Relaxed structures from a DFT study of Cu substituting for Si at the coincidence interface of tetragonal MoSi2(110) with Ti-terminated TiN(111)

They can include metastable forms and reference structures, such as a clean host or a free molecule. Learned potentials proposed many of the starting structures, and made any amorphous part.

A periodic cell (CuMo24N27Si47Ti36), relaxed in r2SCAN with the first 30 atoms held:
135
Lattice="9.0347 0 0 4.4959 7.8367 0 1.122 0.6498 23.1592" pbc="T T T"
N 4.575 0.824 18.735
N 7.619 0.826 18.731
N 10.599 6.022 18.735
N 1.582 0.815 18.808
N 3.077 3.427 18.798
N 6.093 3.426 18.796
N 9.101 3.43 18.808
N 4.576 6.045 18.796
N 7.597 6.046 18.795
Ti 10.593 7.781 19.708
Ti 4.598 2.538 19.904
Ti 7.581 2.529 19.942
Ti 9.111 5.201 19.949
Ti 12.098 5.189 19.904
Ti 7.618 7.779 19.949
Ti 13.574 7.781 19.942
Ti 10.602 2.553 20.034
Ti 6.102 5.18 20.008
Si 3.794 1.314 22.154
Si 8.425 1.292 22.162
Si 6.063 2.586 22.18
Si 10.635 5.101 22.154
Si 12.868 6.437 22.18
Si 8.304 6.455 22.191
Mo 10.596 7.782 22.228
Mo 3.839 3.869 22.322
Mo 8.341 3.868 22.303
Mo 6.079 7.775 22.303
Si 10.629 2.568 22.502
Si 6.068 5.16 22.481
Mo 3.84 1.246 1.336
Mo 10.599 5.175 1.336
Si 8.352 6.483 1.303
Si 10.585 7.776 1.298
Mo 8.339 1.243 1.379
Si 1.6 2.572 1.42
Si 6.096 2.558 1.353
Si 3.811 3.853 1.412
Si 8.343 3.865 1.352
Mo 6.101 5.18 1.378
Si 3.825 6.479 1.353
Si 6.077 7.778 1.352
Si 2.721 0.596 3.623
Si 7.222 0.596 3.63
Si 4.949 1.888 3.621
Si 9.461 1.892 3.637
Mo 2.699 3.208 3.626
Mo 7.215 3.207 3.622
Si 4.973 4.526 3.649
Si 9.478 4.528 3.622
Si 7.201 5.816 3.639
Si 11.707 5.817 3.621
Mo 4.945 7.126 3.622
Mo 9.46 7.125 3.607
Mo 3.824 1.25 5.874
Mo 8.343 1.245 5.871
Si 6.094 2.565 5.903
Si 10.613 2.56 5.885
Si 3.818 3.857 5.891
Si 8.321 3.859 5.91
Mo 6.076 5.165 5.893
Mo 10.595 5.159 5.874
Si 8.33 6.47 5.882
Si 12.864 6.474 5.903
Si 6.061 7.762 5.91
Si 10.568 7.766 5.88
Si 7.223 0.596 8.126
Si 9.441 1.88 8.102
Mo 2.699 3.209 8.116
Mo 9.455 7.122 8.074
Si 2.71 0.577 8.186
Si 4.945 1.896 8.165
Mo 7.21 3.199 8.167
Si 4.953 4.514 8.208
Si 9.456 4.528 8.186
Si 11.713 5.81 8.165
Mo 4.935 7.126 8.167
Si 7.207 5.819 8.294
Si 10.561 2.529 10.168
Si 10.488 7.721 10.192
Mo 8.328 1.236 10.368
Mo 3.815 1.285 10.38
Mo 5.974 5.105 10.434
Mo 10.621 5.133 10.38
Si 6.11 2.494 10.475
Si 3.752 3.818 10.484
Si 8.352 3.893 10.514
Si 12.811 6.523 10.475
Si 6.106 7.772 10.514
Cu 8.35 6.481 10.587
Ti 10.629 2.568 12.643
Ti 4.615 2.595 12.716
Ti 12.155 5.175 12.716
Ti 10.601 7.785 12.659
Ti 7.599 2.579 12.755
Ti 9.108 5.161 12.754
Ti 7.582 7.796 12.754
Ti 13.626 7.773 12.755
Ti 6.114 5.187 12.951
N 3.091 1.702 13.874
N 6.101 1.698 13.867
N 9.12 1.695 13.876
N 4.591 4.305 13.935
N 7.621 4.298 13.939
N 10.621 4.298 13.874
N 6.093 6.935 13.938
N 9.097 6.914 13.855
N 12.117 6.911 13.868
Ti 4.611 0.818 15.042
Ti 7.604 0.817 15.05
Ti 10.612 6.056 15.042
Ti 1.582 0.822 15.094
Ti 3.095 3.438 15.077
Ti 6.099 3.413 15.126
Ti 9.108 3.428 15.093
Ti 4.568 6.056 15.126
Ti 7.62 6.059 15.134
N 4.576 2.563 16.336
N 7.623 2.561 16.338
N 10.617 2.562 16.337
N 9.113 5.16 16.338
N 12.108 5.158 16.335
N 7.582 7.801 16.338
N 10.601 7.785 16.3
N 13.622 7.802 16.338
N 6.096 5.176 16.373
Ti 6.102 1.706 17.536
Ti 9.077 6.902 17.544
Ti 12.123 6.909 17.536
Ti 3.091 1.689 17.577
Ti 9.104 1.685 17.59
Ti 4.594 4.306 17.618
Ti 7.591 4.301 17.633
Ti 10.611 4.304 17.577
Ti 6.082 6.909 17.632

A periodic cell (Mo24N27Si48Ti36), relaxed in r2SCAN with the first 30 atoms held:
135
Lattice="9.0347 0 0 4.4959 7.8367 0 1.122 0.6498 23.1592" pbc="T T T"
N 4.575 0.824 18.735
N 7.619 0.826 18.731
N 10.599 6.022 18.735
N 1.582 0.815 18.808
N 3.077 3.427 18.798
N 6.093 3.426 18.796
N 9.101 3.43 18.808
N 4.576 6.045 18.796
N 7.597 6.046 18.795
Ti 10.593 7.781 19.708
Ti 4.598 2.538 19.904
Ti 7.581 2.529 19.942
Ti 9.111 5.201 19.949
Ti 12.098 5.189 19.904
Ti 7.618 7.779 19.949
Ti 13.574 7.781 19.942
Ti 10.602 2.553 20.034
Ti 6.102 5.18 20.008
Si 3.794 1.314 22.154
Si 8.425 1.292 22.162
Si 6.063 2.586 22.18
Si 10.635 5.101 22.154
Si 12.868 6.437 22.18
Si 8.304 6.455 22.191
Mo 10.596 7.782 22.228
Mo 3.839 3.869 22.322
Mo 8.341 3.868 22.303
Mo 6.079 7.775 22.303
Si 10.629 2.568 22.502
Si 6.068 5.16 22.481
Mo 3.845 1.249 1.342
Si 6.102 2.561 1.349
Si 8.348 3.867 1.348
Mo 10.604 5.178 1.342
Si 3.831 6.482 1.349
Si 8.358 6.486 1.3
Si 6.082 7.78 1.348
Si 10.59 7.779 1.293
Mo 8.345 1.246 1.383
Si 1.607 2.576 1.417
Si 3.815 3.854 1.409
Mo 6.106 5.182 1.381
Si 2.733 0.603 3.618
Si 7.233 0.601 3.625
Si 4.959 1.893 3.616
Si 9.471 1.897 3.631
Mo 2.71 3.214 3.633
Mo 7.225 3.212 3.628
Si 4.984 4.531 3.641
Si 9.491 4.534 3.618
Si 7.211 5.821 3.634
Si 11.717 5.822 3.616
Mo 4.955 7.132 3.628
Mo 9.471 7.13 3.615
Mo 3.842 1.254 5.886
Mo 8.358 1.252 5.88
Si 6.109 2.574 5.898
Si 10.632 2.569 5.883
Si 3.834 3.865 5.889
Si 8.335 3.864 5.896
Mo 6.092 5.173 5.899
Mo 10.608 5.171 5.885
Si 8.353 6.482 5.879
Si 12.881 6.481 5.898
Si 6.073 7.77 5.896
Si 10.579 7.772 5.873
Si 7.253 0.612 8.104
Si 9.461 1.891 8.097
Mo 2.723 3.221 8.13
Mo 9.457 7.122 8.132
Si 2.719 0.599 8.166
Si 4.965 1.906 8.165
Mo 7.222 3.218 8.171
Si 4.973 4.525 8.221
Si 9.481 4.523 8.166
Si 7.205 5.817 8.214
Si 11.732 5.821 8.165
Mo 4.959 7.125 8.171
Si 10.596 2.548 10.171
Si 10.617 7.793 10.191
Mo 8.35 1.248 10.348
Mo 3.848 1.248 10.368
Mo 6.09 5.171 10.444
Mo 10.606 5.179 10.368
Si 6.126 2.532 10.495
Si 3.763 3.824 10.514
Si 8.397 3.802 10.521
Si 8.38 6.498 10.483
Si 12.853 6.516 10.495
Si 6.05 7.853 10.521
Ti 10.621 2.565 12.637
Ti 4.608 2.587 12.733
Ti 9.067 5.175 12.727
Ti 12.144 5.173 12.733
Ti 7.573 7.755 12.726
Ti 10.581 7.774 12.664
Ti 7.589 2.579 12.77
Ti 13.621 7.765 12.771
Ti 6.09 5.173 12.966
N 3.086 1.687 13.866
N 6.095 1.691 13.879
N 9.112 1.69 13.876
N 4.569 4.291 13.943
N 7.612 4.294 13.939
N 10.606 4.302 13.865
N 6.085 6.932 13.939
N 9.087 6.908 13.879
N 12.107 6.91 13.88
Ti 4.599 0.817 15.041
Ti 10.604 6.047 15.041
Ti 1.579 0.816 15.096
Ti 7.596 0.813 15.055
Ti 3.083 3.431 15.085
Ti 6.087 3.413 15.133
Ti 9.102 3.429 15.096
Ti 4.563 6.046 15.134
Ti 7.608 6.052 15.132
N 4.57 2.558 16.336
N 7.618 2.559 16.338
N 10.611 2.559 16.337
N 9.107 5.156 16.337
N 12.1 5.155 16.336
N 7.577 7.798 16.337
N 10.593 7.781 16.296
N 13.618 7.799 16.338
N 6.091 5.173 16.378
Ti 6.1 1.705 17.541
Ti 9.076 6.902 17.542
Ti 12.121 6.908 17.541
Ti 3.086 1.689 17.578
Ti 9.105 1.686 17.589
Ti 4.592 4.305 17.619
Ti 7.589 4.3 17.633
Ti 10.608 4.301 17.578
Ti 6.079 6.908 17.634

A slab (CuMo24N27Si47Ti36, net moment 5.3 μB), relaxed in r2SCAN with the first 30 atoms held:
135
Lattice="9.0347 0 0 4.4959 7.8367 0 0 0 33.79" pbc="T T F"
N 1.582 0.814 12.535
N 4.575 0.823 12.461
N 7.62 0.825 12.458
N 3.077 3.426 12.525
N 6.094 3.425 12.522
N 9.102 3.429 12.535
N 4.577 6.044 12.522
N 7.598 6.045 12.522
N 10.599 6.021 12.461
Ti 10.594 7.78 13.434
Ti 4.599 2.537 13.63
Ti 3.063 5.188 13.63
Ti 7.581 2.528 13.669
Ti 6.103 5.179 13.734
Ti 9.111 5.2 13.676
Ti 4.539 7.78 13.669
Ti 7.618 7.778 13.676
Ti 1.567 2.552 13.761
Si 3.794 1.313 15.881
Si 8.425 1.291 15.889
Si 6.064 2.585 15.906
Si 10.635 5.1 15.881
Si 3.833 6.436 15.906
Si 8.305 6.454 15.917
Mo 3.84 3.868 16.049
Mo 8.342 3.867 16.03
Mo 6.08 7.774 16.03
Mo 10.596 7.781 15.954
Si 1.594 2.567 16.229
Si 6.069 5.159 16.208
Ti 1.579 2.559 6.502
Ti 4.592 2.563 6.504
Ti 7.603 2.562 6.503
Ti 3.082 5.17 6.504
Ti 6.09 5.171 6.505
Ti 9.098 5.17 6.503
Ti 4.58 7.781 6.503
Ti 7.586 7.782 6.503
Ti 10.6 7.784 6.504
N 3.084 1.689 7.61
N 6.099 1.69 7.607
N 9.113 1.689 7.611
N 4.586 4.3 7.612
N 7.597 4.3 7.613
N 10.608 4.297 7.61
N 6.084 6.913 7.613
N 9.094 6.911 7.607
N 12.109 6.911 7.607
Ti 1.583 0.816 8.828
Ti 4.592 0.818 8.804
Ti 7.609 0.818 8.805
Ti 3.081 3.429 8.822
Ti 6.093 3.43 8.821
Ti 9.104 3.43 8.828
Ti 4.581 6.041 8.821
Ti 7.59 6.04 8.822
Ti 10.603 6.038 8.804
N 10.598 7.782 10.044
N 1.576 2.557 10.074
N 4.58 2.564 10.066
N 7.611 2.565 10.068
N 3.078 5.159 10.066
N 6.091 5.172 10.086
N 9.097 5.159 10.066
N 4.586 7.787 10.068
N 7.576 7.786 10.066
Ti 3.087 1.688 11.317
Ti 6.101 1.704 11.27
Ti 9.103 1.684 11.323
Ti 4.595 4.305 11.336
Ti 10.609 4.3 11.317
Ti 9.075 6.9 11.271
Ti 12.122 6.906 11.271
Ti 7.588 4.3 11.351
Ti 6.08 6.904 11.351
Si 2.71 0.594 18.235
Si 7.218 0.592 18.185
Mo 4.967 1.898 18.223
Si 7.223 3.209 18.236
Si 9.472 4.518 18.236
Mo 11.727 5.826 18.222
Si 4.951 7.13 18.236
Si 9.479 7.135 18.188
Mo 9.466 1.894 18.267
Si 2.726 3.223 18.306
Si 4.938 4.504 18.298
Mo 7.229 5.831 18.263
Si 3.853 1.251 20.506
Si 8.356 1.252 20.521
Si 1.559 2.548 20.527
Si 6.085 2.544 20.504
Mo 3.83 3.864 20.515
Mo 8.347 3.863 20.505
Si 6.102 5.177 20.526
Si 10.61 5.181 20.506
Si 3.805 6.472 20.506
Si 8.339 6.473 20.52
Mo 6.078 7.78 20.505
Mo 10.597 7.78 20.495
Si 2.701 0.592 22.773
Si 7.215 0.59 22.767
Mo 4.962 1.903 22.757
Mo 9.482 1.899 22.763
Si 2.705 3.213 22.788
Si 7.231 3.215 22.79
Si 4.951 4.512 22.777
Si 9.467 4.511 22.777
Mo 7.213 5.826 22.763
Mo 11.727 5.819 22.769
Si 4.957 7.132 22.772
Si 9.477 7.131 22.778
Si 3.851 1.258 25.043
Mo 3.831 3.86 25.01
Mo 8.327 3.851 24.985
Si 3.804 6.464 25.049
Mo 6.077 7.78 25.002
Mo 10.594 7.783 25.008
Si 8.37 1.256 25.06
Si 1.543 2.557 25.07
Si 6.084 2.551 25.052
Si 6.1 5.181 25.061
Si 10.601 5.168 25.114
Si 8.327 6.448 25.069
Mo 4.97 1.906 27.195
Mo 9.499 1.861 27.233
Mo 11.754 5.836 27.229
Mo 7.185 5.858 27.233
Si 2.72 0.603 27.256
Si 7.189 0.599 27.271
Si 2.694 3.24 27.263
Si 7.304 3.258 27.277
Si 4.941 4.482 27.272
Si 4.966 7.137 27.254
Si 9.491 7.106 27.262
Cu 9.468 4.511 27.493

A slab (CuMo24N27Si47Ti36, net moment 4.5 μB), relaxed in r2SCAN with the first 30 atoms held:
135
Lattice="9.0347 0 0 4.4959 7.8367 0 0 0 33.79" pbc="T T F"
N 1.582 0.814 12.535
N 4.575 0.823 12.461
N 7.62 0.825 12.458
N 3.077 3.426 12.525
N 6.094 3.425 12.522
N 9.102 3.429 12.535
N 4.577 6.044 12.522
N 7.598 6.045 12.522
N 10.599 6.021 12.461
Ti 10.594 7.78 13.434
Ti 4.599 2.537 13.63
Ti 3.063 5.188 13.63
Ti 7.581 2.528 13.669
Ti 6.103 5.179 13.734
Ti 9.111 5.2 13.676
Ti 4.539 7.78 13.669
Ti 7.618 7.778 13.676
Ti 1.567 2.552 13.761
Si 3.794 1.313 15.881
Si 8.425 1.291 15.889
Si 6.064 2.585 15.906
Si 10.635 5.1 15.881
Si 3.833 6.436 15.906
Si 8.305 6.454 15.917
Mo 3.84 3.868 16.049
Mo 8.342 3.867 16.03
Mo 6.08 7.774 16.03
Mo 10.596 7.781 15.954
Si 1.594 2.567 16.229
Si 6.069 5.159 16.208
Cu 9.104 3.435 4.642
Ti 1.578 2.559 6.513
Ti 4.592 2.57 6.501
Ti 7.603 2.563 6.516
Ti 3.07 5.163 6.492
Ti 6.103 5.164 6.493
Ti 9.098 5.169 6.516
Ti 4.58 7.795 6.492
Ti 7.58 7.778 6.5
Ti 10.607 7.78 6.501
N 3.095 1.682 7.611
N 6.087 1.682 7.608
N 9.113 1.689 7.615
N 4.586 4.307 7.604
N 7.598 4.3 7.619
N 10.609 4.297 7.615
N 6.079 6.909 7.605
N 9.094 6.925 7.609
N 12.115 6.908 7.598
Ti 1.584 0.815 8.828
Ti 4.592 0.818 8.801
Ti 7.608 0.816 8.805
Ti 3.083 3.429 8.823
Ti 6.092 3.43 8.822
Ti 9.105 3.429 8.836
Ti 4.582 6.04 8.812
Ti 7.59 6.042 8.822
Ti 10.605 6.04 8.805
N 10.598 7.782 10.045
N 1.577 2.556 10.076
N 4.58 2.565 10.066
N 7.61 2.565 10.069
N 3.079 5.16 10.062
N 6.09 5.172 10.083
N 9.097 5.16 10.067
N 4.586 7.786 10.064
N 7.575 7.786 10.067
Ti 3.087 1.688 11.316
Ti 6.101 1.704 11.269
Ti 9.104 1.684 11.324
Ti 4.595 4.306 11.334
Ti 10.609 4.3 11.317
Ti 6.079 6.904 11.349
Ti 9.075 6.9 11.27
Ti 12.124 6.906 11.268
Ti 7.588 4.3 11.351
Si 2.71 0.594 18.236
Si 7.219 0.592 18.186
Mo 4.967 1.898 18.221
Si 7.222 3.209 18.236
Si 9.473 4.518 18.237
Mo 11.727 5.826 18.221
Si 4.951 7.13 18.237
Si 9.479 7.134 18.189
Mo 9.466 1.894 18.265
Si 2.725 3.223 18.307
Si 4.938 4.504 18.299
Mo 7.229 5.831 18.262
Si 3.851 1.25 20.505
Si 8.356 1.252 20.523
Si 1.559 2.548 20.528
Si 6.085 2.545 20.503
Mo 3.829 3.864 20.515
Mo 8.347 3.863 20.502
Si 6.101 5.177 20.528
Si 10.61 5.181 20.506
Si 3.806 6.472 20.506
Si 8.339 6.473 20.521
Mo 6.077 7.78 20.503
Mo 10.597 7.78 20.494
Mo 4.96 1.902 22.748
Si 2.699 0.591 22.775
Si 7.217 0.591 22.769
Mo 9.485 1.895 22.76
Si 2.702 3.21 22.791
Si 7.234 3.217 22.791
Si 4.952 4.513 22.78
Si 9.466 4.511 22.772
Mo 7.211 5.83 22.76
Mo 11.725 5.818 22.77
Si 4.956 7.132 22.78
Si 9.473 7.13 22.78
Si 3.84 1.252 25.032
Si 6.087 2.553 25.026
Mo 8.321 3.847 24.967
Mo 3.836 3.859 25.002
Mo 6.075 7.779 25.013
Mo 10.594 7.788 24.999
Si 8.373 1.259 25.063
Si 1.544 2.579 25.091
Si 6.104 5.181 25.064
Si 10.596 5.165 25.098
Si 8.346 6.438 25.09
Si 3.796 6.459 25.064
Mo 4.983 1.914 27.156
Mo 9.504 1.891 27.233
Si 7.241 3.222 27.23
Mo 7.213 5.847 27.233
Mo 11.717 5.814 27.222
Si 2.734 0.612 27.265
Si 7.191 0.603 27.263
Si 2.759 3.192 27.299
Si 4.945 4.481 27.264
Si 4.961 7.134 27.251
Si 9.481 7.185 27.298

A slab (CuMo24N27Si47Ti36, net moment 5.3 μB), relaxed in r2SCAN with the first 30 atoms held:
135
Lattice="9.0347 0 0 4.4959 7.8367 0 0 0 33.79" pbc="T T F"
N 1.582 0.814 12.535
N 4.575 0.823 12.461
N 7.62 0.825 12.458
N 3.077 3.426 12.525
N 6.094 3.425 12.522
N 9.102 3.429 12.535
N 4.577 6.044 12.522
N 7.598 6.045 12.522
N 10.599 6.021 12.461
Ti 10.594 7.78 13.434
Ti 4.599 2.537 13.63
Ti 3.063 5.188 13.63
Ti 7.581 2.528 13.669
Ti 6.103 5.179 13.734
Ti 9.111 5.2 13.676
Ti 4.539 7.78 13.669
Ti 7.618 7.778 13.676
Ti 1.567 2.552 13.761
Si 3.794 1.313 15.881
Si 8.425 1.291 15.889
Si 6.064 2.585 15.906
Si 10.635 5.1 15.881
Si 3.833 6.436 15.906
Si 8.305 6.454 15.917
Mo 3.84 3.868 16.049
Mo 8.342 3.867 16.03
Mo 6.08 7.774 16.03
Mo 10.596 7.781 15.954
Si 1.594 2.567 16.229
Si 6.069 5.159 16.208
Ti 1.582 2.56 6.502
Ti 4.588 2.565 6.504
Ti 7.603 2.559 6.503
Ti 3.081 5.166 6.504
Ti 6.094 5.173 6.505
Ti 9.095 5.172 6.503
Ti 4.577 7.784 6.503
Ti 7.585 7.778 6.503
Ti 10.604 7.785 6.504
N 3.084 1.687 7.61
N 6.097 1.69 7.606
N 9.114 1.69 7.611
N 4.587 4.301 7.612
N 7.597 4.298 7.613
N 10.606 4.298 7.61
N 6.083 6.913 7.613
N 9.095 6.912 7.607
N 12.109 6.91 7.606
Ti 1.583 0.816 8.828
Ti 4.591 0.818 8.804
Ti 7.609 0.818 8.804
Ti 3.081 3.429 8.822
Ti 6.093 3.43 8.821
Ti 9.104 3.43 8.828
Ti 4.581 6.041 8.821
Ti 7.59 6.04 8.821
Ti 10.603 6.038 8.804
N 10.597 7.782 10.044
N 1.576 2.557 10.075
N 4.581 2.564 10.065
N 7.611 2.566 10.067
N 3.077 5.159 10.066
N 6.09 5.171 10.085
N 9.098 5.159 10.066
N 4.587 7.787 10.067
N 7.576 7.786 10.066
Ti 3.087 1.688 11.317
Ti 6.101 1.704 11.27
Ti 9.103 1.683 11.324
Ti 4.595 4.305 11.336
Ti 10.609 4.3 11.317
Ti 9.075 6.9 11.271
Ti 12.123 6.906 11.27
Ti 7.588 4.301 11.351
Ti 6.08 6.904 11.351
Si 2.712 0.595 18.239
Si 7.219 0.593 18.186
Mo 4.967 1.898 18.215
Si 7.223 3.209 18.24
Si 9.474 4.518 18.239
Mo 11.727 5.826 18.215
Si 4.952 7.13 18.24
Si 9.479 7.134 18.191
Mo 9.466 1.894 18.262
Si 2.725 3.222 18.31
Si 4.937 4.504 18.304
Mo 7.231 5.832 18.256
Si 8.354 1.25 20.52
Si 3.85 1.253 20.514
Si 6.082 2.544 20.503
Si 1.565 2.55 20.534
Mo 3.832 3.864 20.513
Mo 8.345 3.867 20.497
Si 6.102 5.178 20.529
Si 10.612 5.178 20.514
Si 3.807 6.472 20.503
Si 8.341 6.475 20.519
Mo 6.081 7.777 20.497
Mo 10.595 7.78 20.486
Mo 9.461 1.891 22.714
Si 2.69 0.61 22.794
Si 7.224 0.595 22.779
Mo 4.97 1.899 22.756
Si 7.229 3.213 22.773
Si 4.951 4.512 22.773
Si 9.476 4.492 22.794
Mo 7.221 5.826 22.755
Mo 11.729 5.828 22.756
Si 4.958 7.134 22.773
Si 9.479 7.134 22.771
Si 2.682 3.197 22.867
Si 3.804 1.315 25.043
Si 6.088 2.537 25.046
Mo 3.9 3.903 25.009
Mo 8.304 3.893 25.018
Si 10.642 5.107 25.043
Si 6.102 5.178 25.049
Si 3.803 6.48 25.046
Si 8.337 6.473 25.047
Mo 6.083 7.728 25.018
Mo 10.604 7.786 25.015
Si 8.462 1.312 25.071
Cu 1.593 2.566 25.067
Si 2.664 3.187 27.117
Si 2.654 0.595 27.248
Si 7.188 0.574 27.239
Mo 4.958 1.902 27.223
Si 9.446 4.468 27.248
Mo 7.221 5.827 27.228
Mo 11.725 5.816 27.223
Mo 9.424 1.87 27.339
Si 7.222 3.247 27.265
Si 4.924 4.496 27.283
Si 4.984 7.111 27.265
Si 9.489 7.14 27.264
